Relaxed structures: amorphous In14Sb5Te81

A learned potential made each cell by melting and quenching, and DFT then relaxed it at 0 K.

A cell of the glass, with its volume free (In15Sb5Te84), relaxed in r2SCAN+rVV10:
104
Lattice="15.4692 0 0 0 15.4692 0 0 0 15.4692" pbc="T T T"
Te 5.163 10.141 0.129
Te 2.418 13.178 0.143
Te 15.274 10.796 0.239
Te 4.573 14.937 0.504
Te 10.8 4.349 0.684
Te 10.035 15.077 0.745
In 0.392 15.418 0.715
Te 15.241 6.666 0.969
Te 3.048 8.396 0.976
In 7.919 13.191 1.038
Te 6.551 2.404 1.077
Te 12.805 11.688 1.316
Te 9.092 10.716 1.634
In 9.308 2.166 1.731
Te 7.939 6.83 1.807
Te 13.998 2.096 1.873
Te 2.762 3.467 1.956
In 5.585 5.218 1.991
Te 14.852 13.565 2.784
Te 5.806 13.659 2.856
Te 11.749 7.976 3.006
Te 2.967 11.34 3.365
Te 3.821 6.957 3.507
In 12.916 0.065 3.637
Te 1.565 0.038 3.69
Te 15.383 5.928 3.652
Te 10.448 14.143 3.678
Te 0.756 9.737 3.785
Sb 0.421 2.929 3.907
Te 12.518 5.496 4.144
Te 5.506 9.308 4.34
Te 7.873 7.778 4.394
Te 10.102 1.998 4.47
Te 6.253 3.724 4.67
Te 4.305 1.734 4.856
Te 9.57 4.819 4.885
Te 13.28 11.361 4.906
Te 6.955 11.894 5.069
Te 11.692 9.18 5.501
In 7.361 0.362 5.572
Te 3.122 12.758 5.749
Te 13.828 3.283 6.094
Te 1.792 8.621 6.11
In 9.289 10.81 6.321
Te 11.281 13.132 6.326
In 0.739 14.509 6.348
Te 13.586 0.491 6.372
Te 2.375 2.95 6.642
Te 5.943 5.504 7.044
Te 14.723 7.504 6.983
In 9.959 4.975 7.716
Te 5.29 9.662 7.716
In 1.999 11.051 7.845
Te 14.792 12.354 7.839
Te 8.723 8.509 8.053
Te 9.302 14.633 8.053
Te 2.614 0.041 8.238
Te 10.759 2.255 8.261
Te 6.364 1.304 8.503
In 4.56 3.436 8.473
Te 12.38 6.255 8.516
Te 3.998 7.238 8.462
Te 7.917 12.324 8.633
Te 0.554 4.247 8.989
Te 11.211 8.72 9.242
Te 3.306 13.06 9.575
Te 15.27 1.618 9.729
Te 15.233 7.876 9.767
In 8.449 2.493 9.971
Te 8.308 5.312 9.985
Te 2.179 9.198 10.127
Te 12.312 14.531 10.124
Te 15.029 13.813 10.279
Te 2.927 4.467 10.548
Te 5.269 10.555 10.515
Te 9.671 11.345 10.648
Sb 12.554 1.867 10.679
Te 6.24 8.103 11.523
Te 9.271 13.816 12.026
Te 5.492 0.123 12.146
Te 12.79 5.133 12.076
Te 12.844 11.111 12.14
Te 2.745 0.207 12.301
Te 9.13 1.561 12.559
Te 5.673 4.65 12.571
Sb 10.417 6.639 12.57
Te 2.461 12.95 12.72
Te 0.28 7.435 13.081
Te 0.755 3.321 13.406
In 6.575 2.216 13.682
Te 2.183 9.374 13.736
Te 7.273 12.614 13.736
Te 14.68 14.948 13.657
Te 12.579 1.229 13.909
In 13.728 9.166 13.983
Te 6.927 8.464 14.216
Te 11.655 12.542 14.196
Te 8.835 5.018 14.281
Sb 9.365 10.485 14.311
Sb 13.538 3.89 14.569
Te 4.403 6.129 14.667
Te 11.369 8.022 14.999
Te 2.697 1.689 15.137
In 1.804 5.129 15.295

A cell of the glass, with its volume free (In13Sb5Te79), relaxed in r2SCAN+rVV10:
97
Lattice="15.1115 0 0 0 15.1115 0 0 0 15.1115" pbc="T T T"
In 11.967 2.322 0.1
Te 14.061 4.391 0.184
In 10.823 13.608 0.463
Te 5.775 5.642 0.84
In 0.705 2.392 1.357
In 1.881 7.05 1.4
Te 2.635 4.358 1.98
Te 8.589 3.885 2.066
Te 4.298 8.309 2.142
Te 4.677 1.577 2.207
In 10.828 9.669 2.233
Te 1.777 13.755 2.226
Te 7.888 9.165 2.304
Te 14.007 10.012 2.297
Te 6.888 14.936 2.648
Te 11.381 2.682 2.845
Te 14.525 7.327 2.752
Sb 13.916 14.055 2.888
Te 4.847 12.323 3.142
Te 11.194 6.805 3.15
Te 10.769 13.86 3.365
Te 14.111 1.737 3.552
Sb 8.499 6.221 3.779
Te 2.306 11.057 3.764
In 6.62 3.038 3.991
Te 2.831 1.199 4.315
Te 6.836 10.817 4.292
Te 10.833 11.323 4.625
Te 3.221 8.496 4.692
Te 5.203 5.306 4.953
In 13.729 10.998 5.005
Te 0.262 5.416 5.182
Te 6.287 0.551 5.464
Te 14.623 13.565 5.734
Te 11.125 8.031 5.861
In 3.652 3.308 6.093
Te 8.639 4.368 6.145
Te 9.132 0.642 6.166
Te 11.996 1.489 6.55
In 13.727 7.098 6.69
Te 11.342 4.169 6.841
Te 15.11 9.602 7.013
Te 3.004 12.949 6.993
Te 1.303 4.095 7.543
Te 0.562 1.375 7.648
Te 4.45 9.503 7.569
Te 7.125 8.777 7.664
Te 12.223 12.968 7.698
Te 5.591 12.475 7.825
Te 5.265 2.05 8.049
Te 3.42 6.778 8.104
In 3.07 0.32 8.347
Te 9.572 12.093 8.556
Te 7.28 6.07 8.702
Te 10.698 9.314 8.751
Te 8.661 15 8.782
In 11.531 0.23 9.269
Te 13.675 6.51 9.446
In 13.475 9.37 9.383
Te 0.614 13.038 9.607
Sb 10.312 5.682 9.822
Te 13.013 2.708 9.978
Te 8.327 3.53 10.102
Te 1.924 8.004 10.112
Te 3.856 10.036 10.538
Te 5.768 13.001 10.93
Te 3.014 14.515 11.013
Te 3.67 3.516 11.053
Sb 6.792 9.24 11.128
Te 5.858 6.496 11.204
Te 8.604 12.067 11.325
Te 9.822 8.058 11.532
Te 14.701 10.507 11.616
Te 5.146 1.293 11.735
Te 11.613 13.825 11.696
Te 14.356 14.091 11.841
Te 14.863 1.849 11.991
Te 11.839 4.46 12.032
In 7.739 4.552 12.68
Te 0.307 4.833 12.908
Te 10.055 2.25 13.166
Te 13.726 8.623 13.523
Sb 2.945 3.877 13.826
Te 4.244 6.786 13.951
Te 8.85 6.841 14.042
Te 1.319 8.278 14.035
Te 6.335 9.5 13.954
Te 5.288 13.515 14.001
Te 1.927 1.163 14.249
Te 3.528 11.305 14.29
Te 7.739 11.93 14.383
Te 5.973 3.19 14.476
Te 8.658 0.068 14.678
Te 10.791 10.895 14.728
Te 1.172 12.661 14.842
Te 11.281 5.948 14.894
Te 13.29 14.907 15.102

A cell of the glass, with its volume free (In15Sb5Te83), relaxed in r2SCAN+rVV10:
103
Lattice="15.3785 0 0 0 15.3785 0 0 0 15.3785" pbc="T T T"
Te 4.19 6.731 0.016
Te 7.826 8.555 0.013
Te 12.856 5.166 0.054
Te 13.951 11.798 0.258
Te 10.532 2.486 0.513
Te 8.775 5.941 0.49
In 6.14 4.805 0.567
Te 1.416 11.089 0.602
Te 0.644 1.772 0.69
Te 5.283 10.925 0.658
Te 8.407 14.426 0.772
Te 12.294 8.057 1.302
Te 13.39 15.116 1.432
Te 4.634 1.224 1.646
Te 8.165 1.639 1.676
Te 1.881 13.448 1.963
In 4.686 8.589 2.091
Te 1.116 6.182 2.168
In 10.836 11.371 2.675
Te 11.947 1.703 2.91
In 0.269 3.554 2.916
Te 5.892 12.526 2.917
Te 13.661 11.203 3.112
Te 5.893 3.791 3.2
Te 10.277 8.627 3.182
Te 2.259 9.458 3.497
Te 13.016 4.394 3.744
In 14.383 13.898 3.885
Te 6.65 8.054 4.04
In 3.186 12.182 4.236
Te 14.094 7.281 4.277
Te 9.877 13.467 4.305
Te 3.863 0.375 4.383
Te 0.527 0.967 4.512
Te 4.399 5.849 4.507
Te 6.588 15.124 4.837
In 6.735 10.702 4.993
Te 2.272 3.979 5.147
Te 9.173 4.197 5.209
Te 12.376 15.183 5.768
In 0.759 6.274 5.957
Te 2.873 8.247 6.005
Sb 11.932 7.889 6.103
Te 12.737 10.82 6.125
Te 0.907 12.934 6.052
Te 9.048 11.649 6.288
Te 11.69 4.67 6.618
Te 0.059 10.327 6.603
Te 4.649 11.461 6.806
Te 14.485 1.394 6.883
Te 7.28 4.983 7.042
In 5.624 14.092 7.269
Te 3.154 0.127 7.539
Te 8.967 1.321 7.548
Sb 4.831 2.459 7.58
Te 8.018 8.842 7.942
Te 14.616 5.187 8.035
Te 5.569 7.767 8.338
Te 3.119 4.449 8.629
Te 11.676 14.326 8.599
Te 13.295 7.573 8.693
Te 10.622 5.567 9.134
Te 7.593 14.909 9.166
Sb 8.378 3.673 9.334
Te 14.156 13.37 9.329
Te 11.113 10.26 9.446
Te 1.91 7.975 9.475
Te 12.427 1.711 9.663
In 4.322 9.897 9.834
Sb 0.006 10.172 9.916
Te 2.203 12.072 10
Te 6.695 11.682 10.182
Te 5.734 1.962 10.282
In 9.008 8.53 10.646
Te 1.141 1.641 10.688
Te 7.233 6.194 11.088
Te 4.389 4.286 11.157
Te 4.908 13.639 11.243
In 14.182 0.024 11.322
Te 10.411 13.655 11.548
Te 12.543 3.965 11.553
Te 14.651 5.866 11.723
Te 11.943 11.334 11.796
Te 2.48 7.162 12.05
Te 11.059 7.467 12.446
Te 7.508 10.26 12.484
Te 2.837 0.309 12.711
In 0.774 3.67 12.669
Te 4.459 9.129 12.659
Te 0.015 9.988 12.805
Sb 2.278 11.674 12.916
Te 8.827 2.624 13.072
In 9.081 5.468 13.064
Te 12.024 15.072 13.245
Te 0.672 14.17 13.522
Te 6.131 2.872 13.808
Te 6.807 14.225 13.857
Te 13.724 2.726 14.003
In 10.519 9.141 14.711
Te 2.537 3.492 14.847
Te 15.19 6.58 15.12
Te 4.303 14.362 15.235
Te 10.78 11.911 15.273

A cell of the glass, with its volume free (In13Sb5Te79), relaxed in r2SCAN+rVV10:
97
Lattice="15.1527 0 0 0 15.1527 0 0 0 15.1527" pbc="T T T"
Te 9.601 0.853 0.202
Te 4.487 1.857 0.523
Te 7.014 3.783 0.772
Te 9.844 3.942 0.942
Te 1.991 5.536 0.902
Te 13.903 10.858 0.861
Te 14.034 14.767 0.964
Te 1.936 0.828 1.127
Te 7.605 7.949 1.138
Te 13.192 3.84 1.289
Te 1.339 11.805 1.428
Te 10.198 13.4 1.451
Te 11.232 7.097 2.362
Te 5.258 7.743 2.57
Te 4.73 10.622 2.732
Te 7.262 11.778 2.734
Te 9.331 9.451 2.805
Te 12.348 13.897 3.039
Te 13.825 7.848 3.106
Te 1.731 3.194 3.157
Te 6.104 4.725 3.445
In 4.492 2.251 3.546
Te 7.902 1.034 3.647
In 9.81 3.062 3.735
Te 4.222 14.504 3.709
Te 12.616 2.76 3.911
Te 1.099 11.467 4.169
Te 1.828 8.751 4.368
Te 12.318 10.105 4.716
Te 0.285 0.827 4.794
Te 1.909 5.415 5.009
Te 9.076 5.577 5.009
Sb 14.151 5.418 5.272
In 7.798 11.364 5.528
In 4.278 9.638 5.561
Te 10.568 12.139 5.711
Te 2.624 14.772 5.891
In 6.952 0.921 6.27
Te 6.894 8.77 6.297
Te 14.021 13.918 6.264
Te 5.259 5.025 6.404
Te 4.313 2.272 6.594
Te 11.37 5.993 6.59
Te 11.731 0.221 6.713
In 12.246 8.792 7.221
Te 4.08 11.946 7.267
Te 7.155 13.438 7.294
Te 14.823 3.357 7.379
In 7.824 4.58 7.448
Te 14.777 7.416 7.422
Te 1.35 11.66 7.87
Te 8.7 2.084 8.145
Te 3.313 7.904 8.182
Te 12.358 2.395 8.332
Sb 10.642 11.913 8.604
Te 9.931 9.205 8.738
Te 13.282 11.14 8.998
In 5.96 8.201 9.289
Sb 14.662 5.35 9.506
Te 3.507 5.106 9.7
Te 11.836 5.449 9.828
Te 7.988 6.21 9.799
Te 1.968 9.742 9.873
Te 0.347 15.027 10
Te 6.994 10.772 10.135
Te 3.707 14.394 10.18
Te 6.489 14.814 10.321
In 4.252 11.58 10.515
Te 0.808 2.46 10.683
Te 12.844 14.387 11.094
Te 4.413 2.93 11.339
In 6.878 4.353 11.719
Te 9.76 13.097 11.661
Te 12.385 1.813 12.007
Te 2.381 6.547 11.95
Te 14.019 8.634 11.964
Te 5.007 8.082 12.222
Te 12.007 10.631 12.178
Te 8.813 2.41 12.304
Te 11.822 4.882 12.62
Te 7.478 9.699 12.624
In 2.252 14.562 12.721
Sb 6.531 0.72 12.897
Te 1.319 11.893 13.142
Te 4.138 11.271 13.437
Te 1.048 1.815 13.661
Te 14.362 5.092 13.729
In 3.323 4.175 13.846
Te 8.231 13.692 13.83
Te 13.403 12.79 13.866
Te 6.055 5.89 14.008
Te 4.517 13.887 14.489
Te 10.915 7.524 14.739
Sb 14.234 7.941 14.681
Te 1.96 8.006 14.697
In 12.443 1.596 14.821
Te 10.752 10.333 14.789

A cell of the glass, with its volume free (In15Sb5Te83), relaxed in r2SCAN+rVV10:
103
Lattice="15.4147 0 0 0 15.4147 0 0 0 15.4147" pbc="T T T"
Te 1.102 14.259 0.195
Te 10.908 4.457 0.338
Te 4.055 5.352 0.306
Te 6.479 3.931 0.602
Te 8.68 6.932 0.553
In 11.229 8.406 0.631
Te 12.56 12.7 0.562
Te 6.431 13.009 0.777
Te 4.905 1.091 0.897
In 2.683 2.852 0.914
Te 7.153 9.273 1.073
Te 12.986 1.422 1.442
In 10.254 0.878 1.475
Te 12.611 6.085 1.812
Te 14.876 9.424 1.859
Te 3.321 14.293 1.937
Te 10.025 13.475 2.077
In 14.403 14.464 2.102
Te 12.344 10.362 2.565
Te 0.822 2.311 2.903
Te 3.594 10.533 3.144
Te 1.783 6.312 3.222
Te 8.162 1.718 3.281
Te 9.138 4.447 3.771
Te 5.947 6.924 3.803
Te 9.861 7.561 3.918
In 0.918 10.827 3.896
Te 4.69 3.328 4.079
Sb 14.704 7.15 4.434
Te 8.568 10.979 4.496
Te 6.757 13.108 4.491
Te 14.93 13.171 4.521
Sb 2.05 15.287 4.733
Te 11.675 3.241 4.955
Te 11.103 14.196 5.021
Te 4.766 0.772 5.133
In 1.678 4.04 5.116
Sb 3.517 7.897 5.097
Te 13.871 1.282 5.512
In 6.804 4.685 5.649
In 4.515 11.616 5.587
In 7.571 8.524 5.663
In 9.027 0.581 5.759
Te 11.725 8.24 5.872
Te 0.547 9.068 6.132
Te 14.67 5.346 6.643
Te 0.91 1.74 6.836
Te 3.749 5.451 6.8
In 9.795 12.418 7.017
Te 3.062 13.546 6.952
Te 13.007 11.411 7.136
Te 7.324 14.158 7.22
Te 10.206 2.658 7.271
Te 5.353 9.502 7.258
Te 10.901 6.201 7.551
Te 8.135 6.439 7.679
Sb 12.337 0.082 7.852
Te 6.644 2.96 8.064
Te 4.065 2.029 8.209
Te 9.342 9.997 8.464
Te 14.308 13.518 8.453
Te 1.441 11.088 8.555
In 0.331 6.918 8.801
Te 12.158 9.756 9.173
Te 3.157 6.549 9.277
Te 12.743 3.885 9.536
Te 10.728 13.586 9.656
Te 2.059 3.38 9.922
Te 15.242 9.403 10.119
Te 3.931 10.913 10.085
Te 8.224 14.62 10.129
Te 13.45 1.315 10.252
Te 1.315 0.647 10.472
Te 3.985 15.028 10.476
Te 8.923 1.949 10.565
Sb 7.544 8.52 10.641
Te 14.732 5.248 11.041
Te 2.621 12.783 11.674
Te 10.027 7.681 11.819
Te 5.412 3.101 11.898
Te 9.629 4.852 11.904
Te 6.638 10.94 11.954
Te 1.814 6.774 12.277
Te 14.225 12.974 12.254
Te 10.807 1.036 12.525
Te 5.751 7.002 12.452
Te 11.285 10.791 12.483
In 3.12 4.334 12.917
Te 4.812 0.438 13.232
In 7.245 4.739 13.41
Te 12.696 4.831 13.508
Te 13.073 9.14 13.726
Te 1.022 2.66 13.965
Te 4.57 12.951 13.983
In 5.604 9.293 14.08
Te 13.327 15.026 14.15
Te 8.788 1.169 14.492
Te 14.92 11.483 14.493
Te 2.978 10.119 14.618
Te 9.284 10.264 14.56
Te 8.8 13.095 14.784
Te 1.605 7.653 14.894
Te 14.887 4.692 15.286

A cell of the glass, with its volume free (In13Sb5Te79), relaxed in r2SCAN+rVV10:
97
Lattice="15.1606 0 0 0 15.1606 0 0 0 15.1606" pbc="T T T"
Te 2.901 4.081 0
In 1.58 6.671 0.009
Te 1.454 15.128 0.232
In 9.785 11.382 0.268
Te 0.161 10.955 0.509
Te 9.028 14.12 0.489
Te 6.249 1.964 0.943
Te 3.593 8.398 1.06
Te 14.287 6.98 1.362
Te 12.762 3.694 1.882
Te 10.811 1.759 2.152
Te 5.334 6.308 2.182
Te 12.777 13.999 2.173
Te 10.279 7.188 2.429
Te 5.022 0.037 2.549
Sb 7.502 8.988 2.605
Te 2.718 2.901 2.707
Te 10.196 10.157 2.848
Te 2.53 12.5 2.779
Te 13.843 11.44 2.884
Te 14.648 0.707 3.158
Te 5.663 11.063 3.209
In 2.521 9.716 3.348
Te 9.65 4.036 3.464
Te 1.19 5.099 3.473
Te 8.848 13.137 3.475
Te 6.891 3.838 3.61
Te 14.978 8.634 3.813
In 3.651 6.249 4.425
In 1.248 14.088 4.643
Te 6.901 14.914 4.607
Te 3.003 1.144 5.251
Te 10.025 6.772 5.502
In 13.456 1.612 5.755
Te 3.374 8.647 5.85
Te 11.263 15.091 5.792
Sb 5.997 10.416 5.955
Te 8.823 11.653 6.017
Te 12.895 4.422 6.096
Te 0.469 10.622 6.098
Te 7.415 7.211 6.172
Te 11.729 9.315 6.157
Te 13.122 11.83 6.345
Te 3.964 4.375 6.501
Te 0.49 4.935 6.502
In 6.94 4.335 6.603
Te 4.29 12.603 6.668
Te 0.881 1.617 7.197
Te 9.77 3.321 7.3
Te 0.447 13.996 7.357
Te 6.62 1.491 7.53
Te 7.953 13.797 7.564
Te 0.989 9.098 8.419
In 10.722 14.968 8.509
In 12.135 9.011 8.868
Te 3.671 5.744 9.081
Te 13.087 6.119 9.122
Te 6.294 9.128 9.077
Te 12.907 1.742 9.31
Te 4.533 1.481 9.383
Te 0.497 4.983 9.427
Te 3.728 12.468 9.361
Te 9.768 4.843 9.538
Te 6.52 5.33 9.535
Te 8.628 10.739 9.478
Te 14.311 10.286 10.046
Te 11.501 12.716 10.028
Te 8.912 0.834 10.516
Te 5.563 14.249 10.494
Te 10.054 8.629 10.707
Te 4.759 9.812 11.287
In 14.353 0.596 11.396
In 10.906 2.791 11.351
Te 6.205 3.582 11.674
Te 1.493 2.275 11.788
Te 12.813 6.98 11.754
Te 0.245 13.171 11.925
Te 7.65 12.045 12.006
Te 3.551 5.853 12.149
Sb 10.034 13.834 12.201
Te 1.308 7.453 12.478
Te 13.218 4.358 12.635
Te 5.544 7.714 12.948
Sb 2.731 14.374 12.937
Te 7.887 5.312 13.231
Te 12.574 0.796 13.589
Te 11.855 11.543 13.558
Te 5.691 0.561 13.71
Te 9.386 3.041 13.949
Te 3.582 11.895 13.975
Sb 0.551 2.535 14.414
In 13.95 13.493 14.514
Te 6.38 13.076 14.64
Te 10.393 7.364 14.658
In 11.456 4.788 14.837
Te 13.264 9.084 14.844
Te 7.355 9.921 15.034
